Relaxed structures: amorphous As40Sb25Se35

A learned potential made each cell by melting and quenching, and DFT then relaxed it at 0 K.

A cell of the glass, with its volume free (As39Sb25Se34), relaxed in r2SCAN+rVV10:
98
Lattice="14.1936 0 0 0 14.1936 0 0 0 14.1936" pbc="T T T"
As 2.937 9.779 0.27
As 4.005 3.468 0.707
Se 0.601 4.983 0.741
Sb 8.294 6.671 0.741
Se 8.886 1.813 0.854
Se 12.856 1.949 0.871
As 1.979 2.081 0.948
As 13.587 10.597 0.867
Sb 5.483 1.324 1.504
As 3.597 6.884 1.484
Se 9.244 12.05 1.452
Se 6.487 9.533 1.75
Se 3.16 0.129 1.854
Se 6.782 4.903 1.969
Se 10.366 5.883 2.143
As 1.993 8.617 2.28
As 4.677 11.029 2.328
Sb 10.851 2.569 2.528
Sb 11.231 8.199 2.864
Sb 3.782 4.703 3.07
Se 13.386 6.885 3.378
Se 11.185 0.16 3.48
Sb 8.635 13.753 3.692
Se 1.487 3.722 3.828
As 1.063 11.78 3.752
As 3.799 9.317 3.89
Se 5.658 12.611 3.882
As 7.546 5.569 4.252
Sb 12.854 10.845 4.415
As 0.399 14.017 4.472
As 5.626 2.486 4.949
Sb 2.789 0.871 5.004
Se 12.689 2.984 5.065
Se 7.931 3.381 5.081
Se 1.949 7.139 5.33
Se 7.024 8.967 5.31
Se 10.624 8.231 5.435
As 2.519 10.76 5.43
Se 9.52 12.15 5.496
Sb 13.587 8.185 5.635
As 10.2 5.823 5.698
Se 5.492 6.051 5.658
Sb 4.202 12.781 6.117
Se 6.42 0.669 6.244
Sb 1.918 4.315 6.384
As 12.479 4.988 6.492
Sb 7.319 11.245 6.556
As 4.668 4.038 6.746
As 11.906 1.498 6.835
Se 12.687 11.509 6.898
Sb 13.952 13.829 7.088
Se 1.874 1.808 7.333
Sb 3.067 8.134 7.453
Sb 7.097 7.79 7.626
Se 9.073 6.036 7.79
As 12.846 3.219 8.39
Se 1.062 9.382 8.56
Se 8.362 9.997 8.583
Se 12.423 6.856 8.875
Se 2.625 6.087 9.109
Sb 4.627 1.085 9.38
Sb 4.291 11.215 9.529
As 10.716 3.658 9.561
As 7.119 2.039 9.67
Se 6.066 13.094 9.721
Se 6.706 4.411 10.007
Se 11.848 12.61 10.042
As 10.178 0.112 10.071
Sb 0.537 7.333 10.07
As 13.542 1.482 10.4
Se 2.496 12.794 10.583
As 11.714 5.565 10.806
Sb 6.777 8.447 11.074
As 11.32 1.953 11.317
As 9.5 6.597 11.355
As 0.896 11.343 11.657
As 0.535 3.117 11.803
As 12.209 9.336 11.84
Se 4.923 10.164 11.822
As 3.989 2.13 11.868
As 8.747 13.551 11.929
As 7.546 1.495 12.097
Sb 13.298 13.27 12.143
As 8.688 10.015 12.195
Sb 6.541 4.404 12.581
As 1.856 1.255 12.766
Se 5.69 6.87 12.889
Sb 5.382 0.191 12.994
Se 1.735 8.227 12.956
As 10.255 8.302 12.993
As 9.115 4.899 13.111
As 11.885 11.242 13.361
As 13.086 3.815 13.561
As 2.485 5.795 13.729
Sb 13.464 8.161 13.92
Sb 7.2 11.233 14.114
As 1.407 11.686 14.109
Sb 10.299 14.018 14.133

A cell of the glass, with its volume free (As41Sb25Se36), relaxed in r2SCAN+rVV10:
102
Lattice="14.3798 0 0 0 14.3798 0 0 0 14.3798" pbc="T T T"
Sb 6.944 8.943 0.019
As 11.644 5.733 0.094
Sb 1.851 2.589 0.244
Se 5.351 2.558 0.232
Sb 13.21 0.326 0.395
Se 4.098 11.584 0.501
As 3.191 9.342 0.614
As 10.46 7.665 1.156
As 12.647 8.963 1.235
Se 1.823 4.856 1.523
As 7.585 11.083 1.492
As 10.164 13.781 1.641
As 9.014 2.972 1.734
As 7.412 7.099 1.93
As 2.965 13.228 1.885
As 1.192 9.818 1.994
As 9.983 11.328 2.016
As 11.348 2.515 2.184
As 12.506 4.674 2.182
As 5.1 6.163 2.192
Se 0.05 0.762 2.643
As 8.154 0.775 2.596
As 4.143 8.362 2.705
Sb 13.758 12.508 3.227
As 2.217 3.508 3.445
Se 4.896 13.619 3.436
As 8.456 4.553 3.52
As 1.922 11.645 3.474
As 1.857 7.92 3.559
Se 7.8 8.575 3.782
Sb 5.94 10.562 3.801
As 6.29 3.382 3.993
Sb 11.55 6.223 4.198
Se 13.26 9.937 4.344
Sb 14.117 3.5 4.549
As 11.33 2.221 4.645
As 5.308 5.596 4.646
Sb 10.07 11.691 4.71
Se 9.134 0.848 4.821
As 2.855 5.293 4.991
Se 7.581 12.061 5.226
Sb 3.878 0.68 5.377
As 10.14 4.229 5.375
Se 13.819 5.947 5.421
Se 13.35 13.33 5.651
Se 2.272 8.878 5.753
As 10.503 9.298 5.899
Sb 4.888 8.863 6.001
Sb 7.444 2.595 6.258
As 13.785 11.041 6.401
Se 0.961 2.265 6.554
Se 2.894 12.992 6.62
Se 5.952 0.681 6.956
As 2.854 3.781 7.008
Sb 8.237 9.112 7.324
Se 8.682 6.558 7.553
As 11.763 10.413 7.738
Se 12.441 3.7 8.061
Se 9.74 13.082 8.063
Sb 4.679 6.568 8.189
Sb 4.083 10.532 8.197
Se 12.944 8.366 8.311
As 1.575 5.269 8.525
Se 6.313 12.039 8.599
Sb 1.744 13.911 8.891
Sb 9.631 1.167 9.034
As 7.065 5.685 9.103
Sb 0.591 9.642 9.324
Se 3.339 1.434 9.377
Sb 0.158 3.218 9.601
As 11.509 5.226 9.66
Se 9.234 9.464 9.732
Se 4.271 8.574 9.864
Se 3.42 5.22 10.08
Sb 8.61 11.935 10.126
Se 11.599 0.621 10.619
Se 13.647 11.541 10.599
Se 2.803 12.201 10.645
Sb 5.123 13.373 10.649
Se 9.7 3.802 10.69
As 6.259 2.807 10.878
As 7.709 0.783 11.021
Se 13.268 4.903 11.248
Sb 7.024 7.478 11.166
Se 0.83 8.162 11.465
As 11.031 2.398 12.135
As 12.885 8.166 12.161
Se 6.246 11.477 12.164
Sb 4.225 1.668 12.273
Se 2.516 3.628 12.34
Se 9.26 6.63 12.264
Se 5.411 6.04 12.694
Sb 0.553 11.054 12.871
As 8.935 1.379 13.07
Sb 6.988 4.014 13.232
As 9.479 8.701 13.49
As 12.45 10.288 13.505
As 9.629 13.451 13.616
Se 0.891 13.497 13.748
Se 13.774 2.644 13.782
Sb 6.999 13.037 14.135
As 13.7 7.113 14.266

A cell of the glass, with its volume free (As39Sb25Se34), relaxed in r2SCAN+rVV10:
98
Lattice="14.1408 0 0 0 14.1408 0 0 0 14.1408" pbc="T T T"
As 4.833 9.852 0.323
Sb 10.577 2.724 0.589
Sb 1.955 12.643 0.638
Se 4.315 0.717 0.694
Se 7.103 5.714 1.041
Sb 12.612 9.765 0.965
Se 1.286 2.708 1.103
As 1.075 10.197 1.519
Sb 0.257 5.151 1.782
Se 4.157 11.58 1.835
Se 7.139 2.343 1.892
Sb 3.884 2.957 1.95
Se 2.792 7.078 1.855
Sb 9.472 7.694 2.175
Sb 6.311 13.979 2.227
As 10.374 0.584 2.291
Se 11.956 4.149 2.316
As 6.819 7.798 2.324
Se 12.6 13.828 2.547
Se 12.863 7.594 3.338
Sb 14.062 1.715 3.427
Se 9.815 10.015 3.402
As 2.035 0.015 3.465
Sb 1.698 8.72 3.658
Sb 7.951 3.457 4.089
Se 1.206 4.516 4.15
Se 8.576 12.863 4.335
As 3.45 1.804 4.4
Sb 10.392 1.959 4.611
Se 6.927 7.116 4.639
Se 3.874 9.975 4.58
As 5.297 0.252 4.73
Sb 4.442 6.438 4.921
As 0.279 11.362 5.161
Sb 11.826 9.036 5.279
Sb 7.969 10.494 5.337
Sb 12.019 5.125 5.556
As 0.348 6.321 5.736
As 1.848 13.221 5.735
As 6.816 1.764 5.874
As 8.833 0.279 6.134
Se 10.312 7.06 6.069
Sb 12.289 12.79 6.075
As -0.001 0.637 6.24
Se 4.973 4.423 6.423
As 3.58 8.482 6.49
Se 9.584 10.767 7.334
Se 8.643 4.024 7.421
Se 1.418 5.089 7.548
Se 13.396 8.288 7.467
Se 5.593 9.119 7.64
Sb 0.722 10.421 7.658
Se 12.257 4.045 7.979
As 6.16 12.603 8.126
Sb 6.601 5.427 8.263
Se 4.792 0.426 8.381
Se 12.733 11.75 8.414
As 0.68 1.398 8.489
As 4.539 10.889 8.897
Sb 10.239 5.279 9.043
Sb 8.764 8.817 9.159
As 3.567 3.77 9.322
As 1.581 13.417 9.421
Sb 0.208 6.312 9.547
As 12.728 0.882 9.69
As 5.925 3.353 9.871
Se 2.332 7.796 9.909
As 9.693 13.912 10.076
As 7.515 12.685 10.217
As 3.949 6.062 10.352
Se 11.089 8.713 10.446
As 3.657 0.122 10.513
As 5.388 9.811 10.946
Se 9.978 3.579 11.022
As 2.624 2.353 11.095
Se 8.027 6.68 11.058
Sb 12.526 3.08 11.219
As 7.804 10.392 11.165
As 10.531 11.937 11.314
As 0.049 13.881 11.316
As 13.051 11.681 11.428
Se 0.772 4.992 11.928
As 6.745 14.13 12.173
As 9.088 0.814 12.314
As 6.193 3.898 12.275
Se 2.338 11.424 12.419
As 3 5.65 12.575
Sb 10.617 7.255 12.556
As 4.787 11.509 12.643
Sb 6.159 6.564 12.865
As 3.899 3.381 12.981
Se 12.441 1.55 13.346
Se 13.165 7.989 13.358
As 9.872 12.957 13.555
Se 13.142 12.039 13.796
As 7.475 12.477 13.767
Sb 2.408 8.707 13.874
Se 9.37 9.019 14.044

A cell of the glass, with its volume free (As41Sb25Se36), relaxed in r2SCAN+rVV10:
102
Lattice="14.3153 0 0 0 14.3153 0 0 0 14.3153" pbc="T T T"
As 0.335 1.465 0.042
As 2.61 6.804 0.248
Se 6.657 12.085 0.234
Se 0.925 13.443 0.279
As 12.192 1.173 0.421
Se 11.34 8.294 0.538
Se 8.855 5.228 0.689
Se 4.2 0.555 0.889
As 0.188 6.707 0.864
Se 8.894 1.251 1.08
As 0.302 10.491 1.158
Se 12.209 3.414 1.282
Sb 5.814 4.755 1.318
Se 3.228 4.062 1.446
Sb 12.039 10.828 1.454
As 2.979 8.612 1.935
Sb 9.377 7.43 2.096
Sb 6.051 13.636 2.246
Sb 9.813 3.394 2.326
As 0.877 1.921 2.447
Se 12.356 14.112 2.445
As 3.348 1.962 2.627
As 0.584 8.521 2.579
As 0.449 13.769 2.608
Se 6.534 2.939 3.127
Se 4.169 12.014 3.122
Se 3.986 7.126 3.516
As 8.806 12.014 3.467
As 5.809 10.36 3.702
Se 10.86 6.167 3.775
Se 7.23 6.377 4.574
As 9.361 9.954 4.738
Sb 13.669 6.947 4.921
Sb 5.474 4.485 4.997
Se 9.705 13.661 5.005
As 4.551 8.791 5.178
Se 2.523 10.042 5.244
As 6.681 11.867 5.441
Se 13.056 3.468 5.518
Sb 9.111 4.776 5.491
Se 13.1 9.384 5.789
Se 1.421 0.725 5.857
Se 4.791 0.742 5.865
Sb 7.365 1.049 6.07
Sb 10.933 11.614 6.131
Sb 1.275 3.327 6.173
As 13.463 0.003 6.306
Se 1.48 6.555 6.469
As 7.68 9.989 6.681
Sb 4.366 12.65 6.696
Se 6.843 3.699 7.077
As 12.139 6.424 7.188
As 9.697 6.67 7.328
As 11.686 2.963 7.434
Sb 1.656 8.963 7.45
Sb 0.284 12.283 7.61
Sb 5.068 6.368 7.853
As 9.216 11.283 8.185
As 13.073 1.177 8.437
Sb 12.668 8.751 8.381
As 7.731 14.262 8.523
Se 3.891 8.587 8.687
As 11.195 13.949 8.808
As 1.196 3.31 8.884
Se 5.806 12.859 8.871
As 12.394 4.769 9.028
As 10.046 9.074 8.97
Se 7.06 7.219 9.255
Sb 3.638 2.168 9.42
As 9.964 5.23 9.374
As 1.62 13.783 9.377
As 12.649 12.064 9.491
As 4.371 4.805 9.922
Sb 1.843 5.723 9.931
Se 7.039 1.72 10.095
Sb 3.078 11.695 10.211
Se 7.363 10.514 11.018
Se 0.737 10.683 11
Se 10.819 0.369 11.067
As 14.271 12.99 11.125
Sb 6.711 5.532 11.317
As 10.928 8.947 11.285
As 9.856 6.649 11.411
As 9.038 13.074 11.369
Sb 0.241 2.465 11.647
Se 11.799 3.331 11.699
As 13.526 6.561 11.672
Sb 5.177 9.301 11.713
Se 2.999 1.979 11.875
As 7.075 0.212 12.05
As 0.995 4.954 12.336
Se 3.642 12.934 12.383
As 11.65 5.472 12.809
Se 2.145 8.41 12.798
Sb 8.908 9.666 12.944
Sb 8.421 2.297 13.057
Se 5.937 7.249 13.143
As 14.069 8.399 13.408
Se 12.037 11.938 13.413
Se 5.979 3.269 13.477
As 9.643 12.206 13.636
Sb 4.325 10.993 13.981

A cell of the glass, with its volume free (As39Sb25Se34), relaxed in r2SCAN+rVV10:
98
Lattice="14.1056 0 0 0 14.1056 0 0 0 14.1056" pbc="T T T"
Se 5.262 1.126 0.073
Sb 3.226 2.797 0.212
As 11.909 5.784 0.15
Sb 5.504 9.451 0.53
As 14.003 7.106 0.603
As 1.022 1.229 0.736
Sb 9.149 10.397 0.677
As 2.203 13.204 0.702
As 1.68 5.409 0.855
Se 8.158 3 1.219
As 3.445 7.05 1.284
Se 12.336 3.876 1.526
Se 11.432 9.413 1.619
As 7.646 8.401 1.738
Sb 6.626 12.995 1.955
As 5.209 5.528 2.107
As 12.681 13.172 2.066
As 0.685 11.854 2.157
As 3.878 3.514 2.714
As 10.394 7.536 2.677
Sb 10.007 4.078 2.817
Se 8.804 11.817 2.856
As 13.981 1.03 2.952
As 1.557 4.316 3.047
Se 4.736 11.723 3.3
Sb 3.485 14.023 3.324
Se 10.236 1.587 3.492
Sb 2.481 8.202 3.496
As 12.606 7.057 3.726
Sb 8.486 8.804 4.227
As 1.061 13.297 4.155
Sb 7.806 1.117 4.489
As 5.45 6.133 4.526
As 4.974 8.541 4.453
Se 7.835 6.287 4.716
Se 1.851 5.986 4.758
Se 12.141 5.144 5.127
As 12.108 8.688 5.547
Se 4.577 0.409 5.689
Se 1.231 2.447 5.704
Se 7.155 3.299 5.769
Sb 10.914 12.576 5.798
Sb 3.873 2.909 5.982
As 10.809 6.777 6.421
Se 2.997 11.067 6.366
As 8.988 0.163 6.686
As 10.799 1.872 6.682
As 0.187 8.338 6.664
Sb 3.753 8.557 6.874
Sb 0.519 10.965 7.098
Se 12.281 0.015 7.446
Se 6.915 11.665 7.41
Se 10.501 10.674 7.513
Se 4.728 5.737 7.727
Sb 1.175 1.092 7.895
As 7.978 7.603 7.989
Sb 7.459 2.988 8.427
Se 10.016 3.302 8.497
Sb 6.036 9.492 8.507
Sb 5.748 13.721 8.525
As 11.642 6.299 8.622
Se 3.52 2.378 8.658
As 13.803 7.444 8.897
Se 13.665 2.784 8.961
As 3.419 12.447 9.238
Sb 2.829 4.93 9.47
Sb 6.726 5.687 9.511
Sb 9.578 12.291 9.469
As 12.887 9.537 9.843
As 0.905 10.808 9.766
Sb 9.864 8.11 9.864
As 2.66 9.067 9.952
As 4.528 10.611 10.515
Se 11.925 12.726 10.674
Se 6.801 13.659 10.897
Se 8.54 10.603 11.023
As 13.651 1.726 11.182
Se 9.32 5.868 11.164
Se 2.994 13.661 11.31
Se 4.186 5.101 11.518
Sb 5.478 1.698 11.646
As 11.258 2.313 11.624
Sb 12.362 4.813 11.76
Se 7.747 3.01 11.867
Se 12.847 9.023 12.212
Se 0.566 3.633 12.255
As 0.333 7.227 12.264
As 2.609 8.252 12.3
Sb 1.102 12.233 12.514
Se 6.453 8.023 12.62
As 11.121 12.16 12.885
Se 9.374 13.806 13.176
Sb 8.487 6.604 13.592
Se 2.328 10.186 13.647
As 6.92 4.354 13.764
Se 6.442 11.753 13.79
As 12.76 13.821 13.802
As 10.936 1.426 13.944

A cell of the glass, with its volume free (As41Sb25Se36), relaxed in r2SCAN+rVV10:
102
Lattice="14.2741 0 0 0 14.2741 0 0 0 14.2741" pbc="T T T"
As 10.7 2.244 0.266
Sb 11.732 10.154 0.481
Se 5.941 7.245 0.788
Se 10.622 0.007 1.199
Se 5.809 0.59 1.354
As 0.043 8.316 1.399
As 12.98 4.856 1.699
Se 10.677 8.045 1.653
Sb 6.927 3.523 1.811
As 13.909 1.126 1.878
Sb 2.106 6.63 1.932
Se 6.743 11.298 1.893
Se 8.855 5.303 1.957
Sb 4.467 12.71 2.044
Sb 4.212 8.679 2.053
As 2.093 1.273 2.279
Se 13.626 13.039 2.31
Sb 10.728 3.622 2.63
As 12.652 7.054 2.743
As 10.393 11.288 3.42
Se 8.067 1.786 3.504
Se 2.059 11.092 3.595
Sb 1.592 3.539 3.675
Se 4.426 3.79 3.826
Se 13.492 2.062 4.025
Sb 7.888 12.162 4.069
As 0.742 12.977 4.275
Se 2.238 7.28 4.454
Se 4.887 13.458 4.524
As 13.365 9.592 4.645
Sb 10.71 9.086 4.885
As 11.449 12.976 4.859
Se 7.19 9.872 5.083
Sb 5.236 5.703 5.434
As 0.239 6.331 5.369
As 6.881 2.346 5.54
As 7.737 4.656 5.623
Sb 3.852 11.298 5.613
Se 10.668 2.054 5.706
As 13.394 11.793 5.807
Se 1.496 2.896 6.327
Se 11.18 5.709 6.594
As 13.818 8.307 6.76
As 10.035 12.403 6.838
As 8.708 1.26 6.89
Se 1.471 9.786 7.075
Se 10.756 10.139 7.329
As 13.058 0.535 7.445
As 0.769 4.949 7.391
As 2.668 13.124 7.426
As 11.461 3.44 7.524
Sb 3.795 1.614 7.687
As 4.495 4.454 7.744
Se 6.416 7.701 7.689
Sb 7.515 9.955 7.655
Se 5.739 12.061 7.78
As 8.049 4.74 8.063
As 2.775 6.095 8.338
Sb 9.689 6.829 8.433
Se 11.279 13.645 8.556
As 9.33 2.771 8.74
As 0.551 13.686 8.7
As 3.05 9.297 8.897
Se 6.176 1.198 9.162
As 14.233 2.883 9.425
As 6.086 5.125 9.522
Sb 3.814 11.969 9.571
Sb 13.724 11.513 9.876
Sb 2.031 1.263 10.104
Sb 7.901 12.738 10.401
Se 10.919 5.677 10.473
As 0.211 5.112 10.592
As 1.302 8.691 10.572
As 2.673 5.253 10.699
As 5.955 2.944 10.79
Se 8.319 8.544 10.885
Se 4.948 8.093 11.14
Sb 9.805 10.66 11.258
Sb 12.474 2.278 11.437
As 1.597 10.982 11.461
Se 9.647 14.191 11.729
As 8.279 3.318 11.8
As 2.821 7.388 12.032
Se 6.131 12.376 12.219
Sb 9.688 6.876 12.449
Se 12.275 8.919 12.434
Sb 12.67 12.516 12.421
Se 13.961 0.453 12.52
Se 7.427 5.423 12.534
As 14.061 3.986 12.75
Sb 5.144 0.927 13.123
Sb 5.972 9.241 13.272
As 13.947 7.383 13.388
Se 2.875 14.023 13.399
Se 0.501 11.412 13.573
As 12.371 5.505 13.71
Se 4.06 3.33 13.789
Se 9.295 10.72 13.83
As 8.278 2.201 14.047
Sb 8.465 13.655 14.056
As 2.128 1.998 14.166
Se 3.664 10.109 14.206
